Relaxed crystal structures

CuAsO3 (R-3), relaxed in r2SCAN:
{"group": "R-3", "cell": {"a": 4.955, "c": 14.846}, "sites": [["Cu", "6c", 0, 0, 0.1187], ["As", "6c", 0, 0, 0.3359], ["O", "18f", 0.0039, 0.3807, 0.93]]}
